Relaxed crystal structures

CaSbS2I (C2/m), relaxed in rev-vdW-DF2:
{"group": "C2/m", "cell": {"a": 13.568, "b": 4.065, "c": 10.251, "beta": 93.95}, "sites": [["Ca", "2a", 0, 0, 0], ["Ca", "2c", 0, 0, 0.5], ["Sb", "4i", 0.2913, 0, 0.1769], ["S", "4i", 0.0888, 0, 0.7606], ["S", "4i", 0.3529, 0, 0.9525], ["I", "4i", 0.3581, 0, 0.5995]]}

CaSb2Te4 (R-3m), relaxed in rev-vdW-DF2:
{"group": "R-3m", "cell": {"a": 4.361, "c": 42.106}, "sites": [["Ca", "3a", 0, 0, 0], ["Sb", "6c", 0, 0, 0.426], ["Te", "6c", 0, 0, 0.1322], ["Te", "6c", 0, 0, 0.2884]]}

TlCa2SbTe4 (Cmmm), relaxed in rev-vdW-DF2:
{"group": "Cmmm", "cell": {"a": 9.16, "b": 12.808, "c": 4.491}, "sites": [["Sb", "2a", 0, 0, 0], ["Tl", "2b", 0.5, 0, 0], ["Ca", "4f", 0.25, 0.25, 0.5], ["Te", "4h", 0.2314, 0, 0.5], ["Te", "4i", 0, 0.2411, 0]]}

Ca2InSbTe4 (Cmmm), relaxed in rev-vdW-DF2:
{"group": "Cmmm", "cell": {"a": 9.021, "b": 12.751, "c": 4.485}, "sites": [["Sb", "2a", 0, 0, 0], ["In", "2b", 0.5, 0, 0], ["Ca", "4f", 0.25, 0.25, 0.5], ["Te", "4h", 0.2402, 0, 0.5], ["Te", "4i", 0, 0.244, 0]]}

LiCa2SbTe4 (I4/mmm), relaxed in rev-vdW-DF2:
{"group": "I4/mmm", "cell": {"a": 6.2, "c": 12.644}, "sites": [["Sb", "2a", 0, 0, 0], ["Li", "2b", 0, 0, 0.5], ["Ca", "4d", 0, 0.5, 0.25], ["Te", "4c", 0, 0.5, 0], ["Te", "4e", 0, 0, 0.2455]]}

Ca2InSbSe4 (Cmmm), relaxed in rev-vdW-DF2:
{"group": "Cmmm", "cell": {"a": 8.47, "b": 11.95, "c": 4.202}, "sites": [["Sb", "2a", 0, 0, 0], ["In", "2b", 0.5, 0, 0], ["Ca", "4f", 0.25, 0.25, 0.5], ["Se", "4h", 0.2398, 0, 0.5], ["Se", "4i", 0, 0.2434, 0]]}

CaInSbTe3 (C2/m), relaxed in rev-vdW-DF2:
{"group": "C2/m", "cell": {"a": 19.748, "b": 4.481, "c": 9.021, "beta": 103.34}, "sites": [["Ca", "2a", 0, 0, 0], ["Ca", "2c", 0, 0, 0.5], ["Sb", "4i", 0.6633, 0, 0.3309], ["In", "4i", 0.6676, 0, 0.8338], ["Te", "4i", 0.5062, 0, 0.2538], ["Te", "4i", 0.1642, 0, 0.0911], ["Te", "4i", 0.1665, 0, 0.5741]]}

TlCaSbTe3 (C2/m), relaxed in rev-vdW-DF2:
{"group": "C2/m", "cell": {"a": 19.915, "b": 4.488, "c": 9.199, "beta": 104.08}, "sites": [["Ca", "2a", 0, 0, 0], ["Ca", "2c", 0, 0, 0.5], ["Sb", "4i", 0.6635, 0, 0.3336], ["Tl", "4i", 0.6683, 0, 0.8373], ["Te", "4i", 0.5081, 0, 0.2558], ["Te", "4i", 0.1618, 0, 0.1013], ["Te", "4i", 0.1666, 0, 0.568]]}

TlCa2SbSe4 (Cmmm), relaxed in rev-vdW-DF2:
{"group": "Cmmm", "cell": {"a": 8.577, "b": 12.037, "c": 4.212}, "sites": [["Sb", "2a", 0, 0, 0], ["Tl", "2b", 0.5, 0, 0], ["Ca", "4f", 0.25, 0.25, 0.5], ["Se", "4h", 0.2307, 0, 0.5], ["Se", "4i", 0, 0.2398, 0]]}

Ca2AgSbTe4 (Cmmm), relaxed in rev-vdW-DF2:
{"group": "Cmmm", "cell": {"a": 8.73, "b": 12.542, "c": 4.41}, "sites": [["Sb", "2a", 0, 0, 0], ["Ag", "2b", 0.5, 0, 0], ["Ca", "4f", 0.25, 0.25, 0.5], ["Te", "4h", 0.2573, 0, 0.5], ["Te", "4i", 0, 0.2498, 0]]}
